Relaxed structures from a DFT study of an O vacancy holding one H in amorphous In-Ga-Zn oxide (In:Ga:Zn = 1:3:6)

They can include metastable forms and reference structures, such as a clean host or a free molecule. Learned potentials proposed many of the starting structures, and made any amorphous part.

A periodic cell (Ga21HIn7O83Zn42, charge +1), relaxed in r2SCAN:
154
Lattice="12.533 0 0 0 12.533 0 0 0 12.533" pbc="T T T"
Zn 12.192 8.655 0.003
Zn 10.859 2.598 0.09
Ga 5.639 9.829 0.125
Ga 12.423 5.521 0.186
Zn 8.184 0.624 0.396
O 1.697 5.256 0.385
Zn 9.789 10.256 0.502
Zn 2.595 11.021 0.452
In 8.298 4.481 0.559
O 6.249 4.956 0.797
O 3.822 7.521 0.904
O 8.188 9.359 0.949
O 11.687 10.411 0.855
O 11.485 4.193 1.047
O 11.334 1.072 1.195
O 8.405 2.499 1.232
O 12.011 7.081 1.198
Zn 4.839 0.925 1.468
O 1.901 9.639 1.586
O 2.99 0.071 1.676
O 6.733 0.282 1.726
Zn 2.747 6.116 1.67
O 5.128 10.095 1.862
O 8.863 5.678 2.226
Zn 10.404 6.757 2.251
Zn 5.474 4.228 2.371
Zn 0.275 10.358 2.413
Zn 7.279 1.911 2.71
O 5.109 2.391 2.736
Zn 8.098 8.82 2.747
In 3.505 8.915 2.676
Zn 12.114 4.067 2.88
Zn 6.117 11.407 2.885
Ga 11.483 0.836 2.967
O 4.028 5.334 3.02
Zn 0.337 7.338 3.013
O 9.987 8.48 3.115
O 0.305 12.143 3.264
Ga 2.152 12.367 3.313
O 2.137 7.011 3.379
O 11.631 5.889 3.636
O 9.829 0.329 3.66
O 1.319 4.049 3.778
O 11.516 2.447 3.943
Ga 8.131 5.834 3.92
O 0.096 9.107 3.905
O 7.588 10.451 3.864
O 6.563 4.883 4
O 7.314 7.526 3.966
Zn 5.372 6.491 4.073
Ga 2.541 5.309 4.194
O 2.669 10.791 4.224
O 5.055 0.081 4.266
O 2.456 1.352 4.309
Ga 4.246 1.795 4.276
O 4.585 8.281 4.301
O 7.69 2.139 4.54
Ga 9.012 11.479 4.473
Zn 9.612 2.158 4.62
Ga 10.908 8.963 4.58
Zn 1.005 2.57 4.984
O 9.301 5.372 5.348
In 6.426 8.966 5.346
Zn 1.422 9.652 5.266
Zn 6.534 3.422 5.384
Ga 11.141 5.844 5.394
O 10.397 10.578 5.403
O 4.644 2.999 5.598
Zn 3.836 11.437 5.628
Zn 6.389 12.494 5.639
O 3.13 5.473 5.908
O 11.119 7.642 5.861
O 8.265 12.082 6.048
Zn 3.671 7.399 6.09
O 5.527 10.698 6.181
O 5.629 7.139 6.284
O 12.519 1.024 6.41
O 11.805 4.613 6.535
Ga 11.76 11.846 6.537
O 9.561 2.642 6.604
O 2.318 8.57 6.557
O 1.852 3.13 6.845
O 0.237 10.354 6.785
Ga 3.63 3.844 6.933
O 7.163 4.457 6.941
O 7.802 9.353 6.923
O 3.344 0.17 7.021
Ga 9.008 4.409 6.971
Zn 11.461 2.628 7.14
O 6.287 1.084 7.248
Zn 1.77 1.201 7.36
Zn 11.634 8.662 7.35
Ga 9.104 10.724 7.385
Ga 6.131 5.89 7.473
In 8.345 1.019 7.582
O 10.372 12.18 7.69
Zn 0.775 4.575 7.809
Zn 6.367 10.606 7.955
Ga 4.646 0.94 8.069
O 4.597 5.097 8.139
Zn 1.64 9.292 8.139
O 10.045 9.326 8.279
Zn 8.351 8.28 8.449
O 4.051 2.612 8.493
O 9.466 5.044 8.674
O 7.934 11.565 8.691
O 12.116 3.291 8.871
O 7.086 6.734 8.875
O 5.12 9.598 8.948
O 1.605 5.806 9.048
O 0.015 8.339 9
H 1.195 0.807 9.059
O 9.251 1.729 9.243
O 2.292 10.539 9.357
Zn 3.449 5.979 9.498
Zn 5.138 3.685 9.65
O 4.765 12.378 9.614
Zn 10.546 0.328 9.655
Ga 8.035 5.4 9.815
Ga 4.008 10.65 9.9
Zn 1.054 11.815 9.945
O 7.041 3.848 9.959
Zn 10.839 4.294 9.974
Zn 5.928 8.263 10.031
Zn 11.075 9.521 9.954
Zn 0.479 2.13 10.117
Ga 0.514 6.899 10.069
O 7.854 9.092 10.142
O 11.703 11.335 10.201
Ga 8.235 2.527 10.515
O 4.194 7.369 10.541
Zn 8.071 11.051 10.612
O 11.897 5.689 10.932
O 11.454 1.426 11.048
O 4.211 4.728 11.03
Ga 5.65 0.309 11.198
O 7.222 1.232 11.258
O 9.508 3.571 11.409
O 1.619 2.554 11.542
O 8.302 6.027 11.521
O 1.111 7.94 11.473
O 10.412 8.769 11.607
Zn 2.6 4.079 11.712
O 3.895 10.119 11.739
O 6.392 11.202 11.678
Zn 2.932 8.309 11.812
In 8.413 8.053 11.866
O 1.37 12.083 11.881
O 9.358 11.87 11.973
O 6.23 8.148 12.081
O 4.407 1.19 12.159
In 5.143 6.31 12.24
In 11.762 12.216 12.236
Zn 2.485 1.094 12.337

A periodic cell (Ga21HIn7O83Zn42, charge +1), relaxed in HSE06:
154
Lattice="12.533 0 0 0 12.533 0 0 0 12.533" pbc="T T T"
Zn 12.17 8.635 0.007
Zn 10.802 2.588 0.126
Ga 5.617 9.831 0.107
Ga 12.417 5.512 0.191
Zn 8.162 0.615 0.365
O 1.689 5.264 0.38
Zn 9.796 10.267 0.437
In 8.274 4.491 0.546
Zn 2.611 11.03 0.474
O 6.237 4.965 0.773
O 11.691 10.411 0.847
O 3.82 7.523 0.89
O 8.23 9.332 0.942
O 11.495 4.18 1.049
O 11.29 1.043 1.213
O 8.413 2.511 1.195
O 12.011 7.067 1.206
Zn 4.848 0.942 1.47
O 1.923 9.652 1.613
O 3.004 0.081 1.688
O 6.74 0.285 1.722
Zn 2.734 6.131 1.662
O 5.127 10.098 1.846
O 8.856 5.662 2.217
Zn 10.41 6.725 2.262
Zn 5.466 4.242 2.36
Zn 0.276 10.354 2.415
Zn 7.303 1.913 2.689
O 5.122 2.403 2.735
Zn 8.124 8.825 2.748
In 3.524 8.904 2.657
Zn 12.125 4.055 2.883
Zn 6.128 11.402 2.876
Ga 11.492 0.828 2.98
O 4.029 5.352 3.001
Zn 0.325 7.338 3.037
O 9.985 8.429 3.15
O 0.326 12.15 3.233
Ga 2.163 12.374 3.319
O 2.131 7.01 3.37
O 9.864 0.31 3.708
O 11.636 5.872 3.65
O 1.344 4.056 3.757
Ga 8.133 5.836 3.913
O 0.074 9.111 3.914
O 7.598 10.453 3.855
O 11.544 2.434 3.95
O 6.566 4.893 3.981
O 7.313 7.526 3.961
Zn 5.378 6.495 4.064
Ga 2.553 5.318 4.177
O 2.659 10.815 4.249
O 5.072 0.089 4.265
O 2.474 1.361 4.304
Ga 4.263 1.797 4.269
O 4.588 8.285 4.281
O 7.718 2.169 4.51
Ga 9.018 11.464 4.489
Zn 9.631 2.141 4.646
Ga 10.895 8.941 4.603
Zn 1.038 2.593 4.976
O 9.297 5.369 5.347
In 6.429 8.955 5.335
Zn 1.412 9.665 5.265
Zn 6.545 3.432 5.359
Ga 11.137 5.828 5.401
O 10.351 10.527 5.44
O 4.658 2.997 5.592
Zn 3.845 11.448 5.632
Zn 6.391 12.486 5.65
O 3.15 5.474 5.883
O 11.136 7.619 5.871
O 8.268 12.085 6.048
Zn 3.662 7.408 6.072
O 5.535 10.682 6.157
O 5.623 7.149 6.275
O 12.52 1.021 6.457
O 11.809 4.602 6.534
O 9.553 2.636 6.625
O 2.318 8.584 6.553
Ga 11.778 11.861 6.617
O 1.866 3.144 6.842
O 0.222 10.352 6.793
Ga 3.644 3.847 6.918
O 7.156 4.473 6.921
O 7.799 9.338 6.908
O 3.357 0.18 7.027
Ga 8.993 4.402 6.967
Zn 11.454 2.633 7.166
O 6.302 1.066 7.263
Zn 1.786 1.218 7.37
Zn 11.624 8.651 7.358
Ga 9.113 10.702 7.361
Ga 6.124 5.897 7.459
In 8.352 0.985 7.6
O 10.361 12.162 7.716
Zn 0.773 4.571 7.82
Zn 6.372 10.581 7.929
Ga 4.657 0.948 8.069
O 4.592 5.107 8.125
Zn 1.634 9.291 8.139
O 10.039 9.314 8.281
Zn 8.345 8.276 8.442
O 4.069 2.621 8.477
O 9.45 5.048 8.665
O 7.936 11.538 8.671
O 12.111 3.305 8.892
O 7.078 6.729 8.862
O 0.018 8.335 9
O 5.124 9.616 8.957
H 1.19 0.815 9.078
O 1.599 5.815 9.056
O 9.229 1.703 9.259
O 2.298 10.549 9.342
Zn 3.449 5.979 9.492
Zn 5.13 3.702 9.649
O 4.754 12.394 9.618
Zn 10.499 0.3 9.735
Ga 8.024 5.403 9.807
O 7.038 3.854 9.943
Zn 11.081 9.522 9.948
Ga 4.006 10.666 9.892
Zn 10.825 4.317 9.978
Zn 5.922 8.264 10.025
Zn 1.058 11.804 9.966
Zn 0.452 2.142 10.149
Ga 0.511 6.903 10.078
O 7.846 9.071 10.141
O 11.71 11.332 10.232
Ga 8.223 2.538 10.509
O 4.196 7.37 10.538
Zn 8.035 11.03 10.589
O 11.894 5.701 10.94
O 4.206 4.743 11.029
O 11.444 1.42 11.086
Ga 5.641 0.317 11.195
O 7.198 1.254 11.249
O 9.489 3.584 11.4
O 1.639 2.555 11.537
O 8.291 6.034 11.51
O 1.105 7.951 11.47
O 10.406 8.757 11.591
Zn 2.597 4.089 11.72
O 3.885 10.126 11.729
O 6.374 11.208 11.675
Zn 2.93 8.312 11.797
In 8.408 8.05 11.86
O 9.337 11.871 11.919
O 1.382 12.089 11.899
O 6.224 8.156 12.081
O 4.411 1.192 12.165
In 5.138 6.324 12.231
Zn 2.492 1.104 12.348
In 11.8 12.225 12.261

A periodic cell (Ga21HIn7O83Zn42, net moment 1 μB), relaxed in r2SCAN:
154
Lattice="12.533 0 0 0 12.533 0 0 0 12.533" pbc="T T T"
Zn 12.183 8.663 0.043
Ga 5.674 9.844 0.147
Ga 12.359 5.474 0.215
Zn 8.088 0.592 0.338
Zn 10.595 2.552 0.33
Zn 9.85 10.402 0.343
O 1.62 5.054 0.404
In 8.253 4.492 0.533
Zn 2.732 11.181 0.532
O 6.206 4.907 0.751
O 3.747 7.489 0.9
O 8.246 9.504 0.913
O 11.73 10.46 0.856
O 11.423 4.173 1.119
O 8.511 2.477 1.18
O 12.005 7.049 1.202
O 11.284 1.011 1.319
Zn 4.716 1.035 1.442
Zn 2.668 6.067 1.617
O 1.933 9.702 1.556
O 6.66 0.335 1.671
O 5.163 10.045 1.885
O 3.208 12.455 1.908
O 8.805 5.635 2.216
Zn 10.389 6.647 2.222
Zn 5.467 4.24 2.379
Zn 0.302 10.334 2.438
Zn 7.307 1.89 2.671
In 3.487 8.902 2.652
Zn 8.101 8.882 2.697
O 5.118 2.409 2.752
Zn 12.111 4 2.945
O 3.981 5.312 2.95
Zn 6.002 11.483 2.882
Ga 11.487 0.774 3.089
Zn 0.278 7.31 3.052
O 9.941 8.344 3.077
O 2.087 6.963 3.328
O 0.364 12.131 3.25
Ga 2.202 12.344 3.42
O 11.602 5.833 3.64
O 9.816 0.268 3.701
O 7.485 10.468 3.81
O 1.297 4.006 3.883
Ga 8.094 5.872 3.913
O 7.287 7.559 3.906
O 0.016 9.08 3.897
O 11.465 2.415 3.991
O 6.518 4.926 4.001
Zn 5.301 6.479 4.092
Ga 2.533 5.288 4.173
O 5.087 0.103 4.328
Ga 4.266 1.799 4.301
O 4.543 8.268 4.286
O 2.65 10.761 4.338
O 2.482 1.365 4.361
O 7.725 2.24 4.466
Ga 8.949 11.421 4.455
Ga 10.814 8.854 4.567
Zn 9.609 2.131 4.665
Zn 1.046 2.538 5.138
O 9.258 5.369 5.346
In 6.43 8.987 5.296
Zn 1.327 9.657 5.282
Zn 6.551 3.445 5.373
Ga 11.109 5.804 5.397
O 10.052 10.278 5.403
O 4.68 3.003 5.618
Zn 3.816 11.45 5.713
Zn 6.385 12.496 5.718
O 3.278 5.519 5.816
O 11.136 7.579 5.873
O 8.251 12.098 6.016
Zn 3.665 7.469 6.077
O 5.511 10.679 6.195
O 5.624 7.201 6.287
O 0.116 1.274 6.517
O 11.81 4.619 6.546
O 2.252 8.548 6.563
O 9.527 2.659 6.668
O 0.125 10.298 6.731
O 1.939 3.299 6.942
Ga 3.704 3.923 6.935
O 7.109 4.507 6.941
O 7.784 9.316 6.916
Ga 8.945 4.422 6.981
O 3.397 0.237 7.06
Ga 12.144 12.048 7.138
Zn 11.441 2.707 7.172
Ga 9.217 10.657 7.223
O 6.4 1.091 7.324
Zn 11.61 8.654 7.345
Ga 6.101 5.955 7.479
In 8.494 0.908 7.642
Zn 1.931 1.417 7.626
O 10.394 12.154 7.64
Zn 0.763 4.642 7.84
Zn 6.421 10.544 7.923
Ga 4.739 0.962 8.079
Zn 1.603 9.312 8.134
O 4.573 5.173 8.176
O 10.048 9.316 8.315
H 0.69 12.185 8.3
O 4.167 2.645 8.481
Zn 8.351 8.307 8.463
O 7.989 11.496 8.633
O 9.416 5.099 8.671
O 12.039 3.437 8.926
O 7.045 6.777 8.893
O 12.515 8.378 9.04
O 5.162 9.613 8.987
O 1.563 5.874 9.084
O 9.29 1.668 9.363
O 2.282 10.4 9.488
O 1.753 1.218 9.596
Zn 3.394 5.99 9.554
O 4.726 12.393 9.647
Zn 5.123 3.744 9.689
Ga 8.006 5.468 9.827
Ga 4.014 10.638 9.915
Zn 1.077 11.814 9.937
O 7.024 3.916 9.966
Zn 10.753 4.392 10.026
Zn 11.098 9.604 9.963
Ga 0.476 6.949 10.116
Zn 5.928 8.245 10.067
Zn 10.352 0.275 10.185
Zn 0.292 2.276 10.178
O 7.837 9.057 10.176
O 11.722 11.396 10.431
Ga 8.203 2.58 10.492
Zn 7.999 11 10.52
O 4.198 7.366 10.584
O 11.849 5.737 10.977
O 4.088 4.692 11.066
Ga 5.65 0.321 11.195
Zn 2.669 1.299 11.292
O 7.136 1.351 11.269
O 11.515 1.536 11.303
O 9.462 3.615 11.411
O 8.31 6.073 11.535
O 1.113 7.918 11.544
O 10.426 8.815 11.617
Zn 2.509 3.888 11.746
O 6.408 11.239 11.699
Zn 2.918 8.399 11.828
O 3.938 10.144 11.775
O 9.266 11.956 11.793
In 8.433 8.091 11.923
O 1.6 12.255 11.896
O 4.365 1.235 12.101
O 6.241 8.139 12.15
In 5.093 6.312 12.265
In 12.117 12.328 12.421

A periodic cell (Ga21HIn7O83Zn42, net moment 1 μB), relaxed in HSE06:
154
Lattice="12.533 0 0 0 12.533 0 0 0 12.533" pbc="T T T"
Zn 12.166 8.645 0.042
Ga 5.649 9.845 0.13
Ga 12.368 5.47 0.219
Zn 8.075 0.597 0.332
Zn 10.592 2.558 0.343
Zn 9.857 10.389 0.328
O 1.625 5.062 0.414
In 8.238 4.502 0.525
Zn 2.731 11.18 0.549
O 6.202 4.928 0.74
O 3.754 7.485 0.892
O 8.279 9.46 0.915
O 11.736 10.453 0.854
O 11.446 4.165 1.121
O 8.495 2.496 1.164
O 12.009 7.037 1.208
O 11.242 0.982 1.314
Zn 4.716 1.046 1.44
Zn 2.669 6.077 1.628
O 1.955 9.703 1.586
O 6.657 0.336 1.671
O 5.163 10.044 1.87
O 3.217 12.459 1.914
O 8.803 5.625 2.209
Zn 10.401 6.62 2.236
Zn 5.461 4.258 2.372
Zn 0.31 10.339 2.44
In 3.514 8.888 2.633
Zn 7.303 1.898 2.661
O 5.122 2.423 2.745
Zn 8.115 8.873 2.708
Zn 6.013 11.476 2.876
Zn 12.12 3.988 2.959
O 3.982 5.321 2.956
Ga 11.479 0.769 3.08
Zn 0.276 7.31 3.066
O 9.935 8.298 3.11
O 0.375 12.151 3.215
O 2.081 6.95 3.334
Ga 2.207 12.355 3.42
O 9.828 0.246 3.717
O 11.613 5.823 3.654
O 7.494 10.463 3.808
O 1.31 3.998 3.888
Ga 8.099 5.876 3.907
O 7.28 7.554 3.915
O 0.006 9.084 3.897
O 11.451 2.404 3.975
O 6.528 4.93 3.988
Zn 5.309 6.479 4.105
Ga 2.537 5.284 4.173
O 5.103 0.113 4.325
Ga 4.284 1.802 4.295
O 4.542 8.273 4.274
O 2.503 1.373 4.353
O 2.631 10.796 4.364
O 7.726 2.241 4.455
Ga 8.95 11.411 4.466
Ga 10.814 8.842 4.576
Zn 9.605 2.112 4.671
Zn 1.084 2.536 5.152
O 9.26 5.377 5.348
In 6.429 8.981 5.296
Zn 1.322 9.669 5.285
Zn 6.558 3.455 5.357
Ga 11.108 5.804 5.404
O 10.043 10.26 5.405
O 4.69 3.003 5.615
Zn 3.825 11.463 5.716
Zn 6.39 12.498 5.723
O 3.281 5.514 5.812
O 11.152 7.575 5.878
O 8.253 12.095 6.017
Zn 3.648 7.468 6.061
O 5.518 10.672 6.178
O 5.615 7.202 6.277
O 0.118 1.279 6.521
O 11.817 4.624 6.547
O 2.254 8.563 6.563
O 9.519 2.661 6.674
O 0.12 10.31 6.735
Ga 3.714 3.917 6.932
O 7.11 4.524 6.926
O 7.782 9.311 6.907
O 1.953 3.298 6.955
Ga 8.94 4.422 6.978
O 3.411 0.247 7.068
Ga 12.138 12.057 7.138
Zn 11.44 2.718 7.163
Ga 9.217 10.653 7.222
O 6.412 1.069 7.341
Zn 11.607 8.663 7.346
Ga 6.097 5.96 7.47
In 8.501 0.892 7.647
Zn 1.937 1.411 7.646
O 10.388 12.153 7.616
Zn 0.767 4.638 7.848
Zn 6.424 10.541 7.906
Ga 4.748 0.968 8.084
Zn 1.592 9.324 8.131
O 4.575 5.176 8.167
O 10.045 9.316 8.31
H 0.679 12.202 8.301
O 4.185 2.65 8.478
Zn 8.35 8.309 8.455
O 7.997 11.484 8.627
O 9.405 5.107 8.664
O 12.026 3.445 8.927
O 7.041 6.772 8.883
O 12.515 8.375 9.039
O 5.171 9.634 8.996
O 1.563 5.881 9.089
O 9.272 1.653 9.367
O 2.29 10.42 9.472
O 1.738 1.218 9.614
Zn 3.399 5.987 9.55
Zn 5.125 3.754 9.691
O 4.726 12.404 9.653
Ga 7.998 5.468 9.821
Ga 4.014 10.652 9.911
O 7.028 3.915 9.954
Zn 10.747 4.415 10.024
Zn 11.098 9.602 9.96
Zn 1.068 11.805 9.954
Ga 0.478 6.952 10.117
Zn 5.924 8.249 10.055
Zn 10.328 0.274 10.227
Zn 0.25 2.249 10.154
O 7.838 9.045 10.173
O 11.714 11.396 10.445
Ga 8.2 2.584 10.49
Zn 7.973 10.989 10.515
O 4.2 7.367 10.58
O 11.861 5.739 10.984
O 4.105 4.709 11.069
Ga 5.648 0.329 11.197
Zn 2.659 1.27 11.309
O 7.132 1.355 11.264
O 11.505 1.528 11.321
O 9.448 3.628 11.406
O 8.3 6.08 11.525
O 1.11 7.928 11.537
O 10.422 8.802 11.604
O 6.39 11.24 11.696
Zn 2.545 3.901 11.783
Zn 2.92 8.391 11.816
O 3.924 10.148 11.767
O 9.243 11.938 11.793
In 8.43 8.089 11.911
O 1.582 12.248 11.921
O 4.366 1.243 12.098
O 6.235 8.15 12.139
In 5.099 6.328 12.256
In 12.11 12.324 12.43

A periodic cell (Ga21HIn7O83Zn42, charge -1), relaxed in r2SCAN:
154
Lattice="12.533 0 0 0 12.533 0 0 0 12.533" pbc="T T T"
Zn 12.161 8.679 0.031
Ga 5.678 9.831 0.137
Ga 12.374 5.499 0.208
Zn 8.091 0.611 0.332
Zn 10.661 2.566 0.266
Zn 9.839 10.424 0.327
O 1.636 5.148 0.385
In 8.253 4.486 0.538
Zn 2.755 11.208 0.521
O 6.21 4.923 0.764
O 11.72 10.474 0.844
O 3.755 7.514 0.916
O 8.255 9.496 0.914
O 11.442 4.184 1.106
O 8.48 2.483 1.184
O 11.983 7.07 1.201
O 11.246 1.008 1.294
Zn 4.726 1.053 1.409
Zn 2.677 6.085 1.632
O 1.951 9.719 1.552
O 6.668 0.338 1.673
O 5.184 10.034 1.881
O 3.25 12.439 1.931
O 8.809 5.618 2.231
Zn 10.384 6.641 2.227
Zn 5.466 4.245 2.383
Zn 0.308 10.341 2.412
Zn 7.304 1.896 2.678
O 5.112 2.41 2.745
In 3.499 8.917 2.656
Zn 8.095 8.877 2.699
Zn 12.122 3.998 2.933
Zn 5.992 11.491 2.871
O 3.982 5.318 2.965
Zn 0.28 7.307 3.034
Ga 11.48 0.778 3.061
O 9.93 8.331 3.087
O 0.368 12.144 3.217
O 2.084 6.968 3.353
Ga 2.205 12.345 3.412
O 11.609 5.826 3.642
O 9.825 0.261 3.707
O 7.477 10.466 3.804
O 1.292 4.007 3.905
Ga 8.094 5.865 3.924
O 7.285 7.552 3.913
O 0.012 9.082 3.871
O 11.462 2.416 3.966
O 6.517 4.919 4.014
Zn 5.299 6.473 4.113
Ga 2.531 5.29 4.186
O 5.091 0.105 4.326
O 2.478 1.372 4.346
Ga 4.264 1.798 4.298
O 4.545 8.271 4.295
O 2.646 10.762 4.337
Ga 8.943 11.416 4.447
O 7.735 2.241 4.473
Ga 10.821 8.849 4.563
Zn 9.622 2.129 4.672
Zn 1.046 2.53 5.156
In 6.425 8.985 5.301
Zn 1.325 9.643 5.266
Zn 6.555 3.434 5.389
O 9.264 5.359 5.352
Ga 11.12 5.783 5.401
O 10.032 10.262 5.395
O 4.678 3.007 5.615
Zn 3.811 11.451 5.713
Zn 6.38 12.493 5.72
O 3.284 5.517 5.826
O 11.146 7.565 5.862
O 8.246 12.091 6.009
Zn 3.668 7.462 6.098
O 5.506 10.678 6.198
O 5.63 7.185 6.294
O 0.105 1.266 6.505
O 11.784 4.609 6.588
O 2.267 8.565 6.56
O 9.548 2.646 6.674
O 0.085 10.263 6.678
O 1.944 3.295 6.949
O 7.774 9.312 6.918
O 3.407 0.264 7.026
Ga 3.71 3.914 6.954
Ga 8.965 4.408 6.99
O 7.123 4.502 6.951
Ga 12.145 12.028 7.122
Ga 9.208 10.655 7.216
O 6.402 1.107 7.306
Zn 11.454 2.674 7.254
Zn 11.592 8.641 7.34
Ga 6.101 5.94 7.498
In 8.49 0.904 7.635
O 10.391 12.151 7.624
Zn 1.909 1.406 7.657
Zn 0.761 4.616 7.873
Zn 6.406 10.546 7.936
Ga 4.737 0.965 8.072
Zn 1.584 9.312 8.128
O 4.566 5.178 8.194
H 0.72 12.072 8.235
O 10.035 9.313 8.309
O 4.195 2.652 8.49
Zn 8.338 8.31 8.469
O 7.983 11.494 8.623
O 9.427 5.064 8.688
O 7.058 6.765 8.903
O 12.102 3.39 8.981
O 12.499 8.387 9.032
O 5.148 9.575 8.967
O 1.553 5.909 9.062
O 9.275 1.679 9.354
O 2.273 10.379 9.493
O 1.75 1.132 9.558
Zn 3.372 5.972 9.593
O 4.796 12.335 9.586
Zn 5.08 3.749 9.759
Ga 8.02 5.453 9.841
Zn 11.097 9.63 9.95
Ga 4.009 10.618 9.897
Zn 1.1 11.843 9.931
O 7.005 3.921 9.992
Zn 10.787 4.342 10.034
Ga 0.464 6.962 10.113
Zn 5.916 8.232 10.075
Zn 10.422 0.345 10.155
O 7.826 9.064 10.177
Zn 0.547 2.471 10.389
O 11.73 11.41 10.407
Ga 8.184 2.574 10.495
Zn 8.022 11.014 10.515
O 4.175 7.377 10.591
O 11.833 5.755 10.973
O 4.039 4.701 11.111
Ga 5.64 0.284 11.172
O 7.112 1.344 11.263
O 11.577 1.567 11.262
Zn 2.574 1.411 11.367
O 9.459 3.599 11.412
O 8.341 6.069 11.542
O 1.095 7.949 11.534
O 10.414 8.835 11.598
Zn 2.345 3.851 11.683
O 6.428 11.221 11.697
Zn 2.904 8.408 11.841
O 3.948 10.144 11.765
O 9.276 11.981 11.781
In 8.431 8.091 11.917
O 1.6 12.262 11.919
O 4.329 1.131 12.078
O 6.241 8.119 12.148
In 5.057 6.296 12.267
In 12.118 12.346 12.392

A periodic cell (Ga21HIn7O83Zn42, charge -1), relaxed in HSE06:
154
Lattice="12.533 0 0 0 12.533 0 0 0 12.533" pbc="T T T"
Zn 12.145 8.663 0.031
Ga 5.654 9.83 0.12
Ga 12.381 5.497 0.212
Zn 8.078 0.618 0.328
Zn 10.657 2.572 0.282
Zn 9.849 10.415 0.31
O 1.638 5.162 0.393
In 8.236 4.496 0.53
Zn 2.753 11.209 0.536
O 6.205 4.942 0.751
O 11.729 10.469 0.84
O 3.761 7.51 0.906
O 8.292 9.454 0.916
O 11.461 4.18 1.109
O 8.462 2.502 1.172
O 11.984 7.06 1.207
O 11.204 0.978 1.29
Zn 4.724 1.059 1.411
Zn 2.678 6.093 1.641
O 1.972 9.721 1.582
O 6.665 0.337 1.673
O 5.186 10.032 1.867
O 3.258 12.441 1.94
O 8.803 5.611 2.222
Zn 10.395 6.61 2.241
Zn 5.459 4.261 2.375
Zn 0.316 10.346 2.416
In 3.525 8.904 2.635
Zn 7.297 1.903 2.67
O 5.117 2.423 2.739
Zn 8.109 8.868 2.708
Zn 12.129 3.986 2.948
Zn 6.006 11.483 2.867
O 3.984 5.327 2.97
Zn 0.276 7.307 3.049
Ga 11.471 0.773 3.053
O 9.92 8.28 3.125
O 0.377 12.163 3.183
O 2.076 6.954 3.357
Ga 2.207 12.356 3.413
O 9.836 0.237 3.723
O 11.617 5.815 3.657
O 7.487 10.459 3.802
O 11.444 2.406 3.947
O 1.305 3.998 3.908
Ga 8.097 5.869 3.917
O 7.273 7.547 3.919
O 0 9.086 3.872
O 6.529 4.92 4
Zn 5.307 6.473 4.123
Ga 2.533 5.285 4.185
O 5.107 0.115 4.322
O 2.498 1.379 4.34
Ga 4.28 1.8 4.292
O 4.543 8.276 4.283
O 2.625 10.798 4.366
O 7.732 2.232 4.467
Ga 8.944 11.404 4.458
Ga 10.819 8.835 4.574
Zn 9.617 2.107 4.679
Zn 1.085 2.53 5.172
In 6.422 8.978 5.3
Zn 1.319 9.652 5.269
Zn 6.562 3.443 5.375
O 9.264 5.367 5.353
Ga 11.118 5.783 5.409
O 10.024 10.243 5.396
O 4.687 3.006 5.612
Zn 3.823 11.467 5.713
Zn 6.388 12.501 5.721
O 3.287 5.511 5.82
O 11.16 7.559 5.869
O 8.249 12.086 6.01
Zn 3.65 7.459 6.081
O 5.516 10.674 6.179
O 5.62 7.187 6.285
O 0.106 1.271 6.507
O 11.789 4.613 6.588
O 2.263 8.572 6.561
O 9.539 2.647 6.681
O 0.08 10.274 6.683
O 7.124 4.518 6.936
O 7.771 9.306 6.908
O 3.424 0.273 7.035
O 1.958 3.294 6.963
Ga 3.72 3.908 6.952
Ga 8.958 4.408 6.986
Ga 12.14 12.036 7.123
Zn 11.454 2.685 7.247
Ga 9.208 10.65 7.214
O 6.418 1.089 7.323
Zn 11.589 8.65 7.341
Ga 6.097 5.945 7.488
In 8.5 0.887 7.641
O 10.386 12.149 7.6
Zn 1.915 1.396 7.67
Zn 0.763 4.613 7.88
Zn 6.41 10.541 7.918
Ga 4.751 0.971 8.077
Zn 1.576 9.325 8.124
O 4.567 5.181 8.184
H 0.719 12.085 8.229
O 10.032 9.314 8.305
O 4.214 2.657 8.486
Zn 8.336 8.312 8.462
O 7.99 11.482 8.616
O 9.416 5.07 8.682
O 7.054 6.761 8.893
O 12.091 3.397 8.983
O 12.5 8.385 9.031
O 5.156 9.597 8.976
O 1.552 5.915 9.07
O 9.257 1.664 9.36
O 2.282 10.397 9.479
O 1.74 1.124 9.569
Zn 3.376 5.969 9.588
O 4.797 12.348 9.593
Zn 5.082 3.759 9.759
Ga 8.013 5.454 9.835
Zn 11.099 9.631 9.945
Ga 4.01 10.634 9.893
Zn 1.092 11.836 9.95
O 7.008 3.922 9.983
Zn 10.78 4.362 10.032
Ga 0.465 6.965 10.115
Zn 5.914 8.237 10.063
Zn 10.399 0.349 10.204
O 7.827 9.054 10.174
Zn 0.527 2.456 10.379
O 11.722 11.414 10.422
Ga 8.179 2.578 10.492
Zn 8 11.006 10.509
O 4.179 7.378 10.585
O 11.841 5.759 10.98
O 4.051 4.719 11.111
Ga 5.638 0.29 11.177
O 7.108 1.349 11.259
O 11.57 1.564 11.285
Zn 2.567 1.399 11.377
O 9.443 3.609 11.409
O 8.332 6.076 11.533
O 1.091 7.959 11.527
O 10.41 8.826 11.585
Zn 2.362 3.859 11.71
O 6.412 11.22 11.694
Zn 2.905 8.4 11.826
O 3.936 10.148 11.758
O 9.254 11.969 11.778
In 8.428 8.09 11.905
O 1.588 12.26 11.943
O 4.332 1.136 12.079
O 6.236 8.128 12.138
In 5.06 6.309 12.255
In 12.119 12.346 12.404
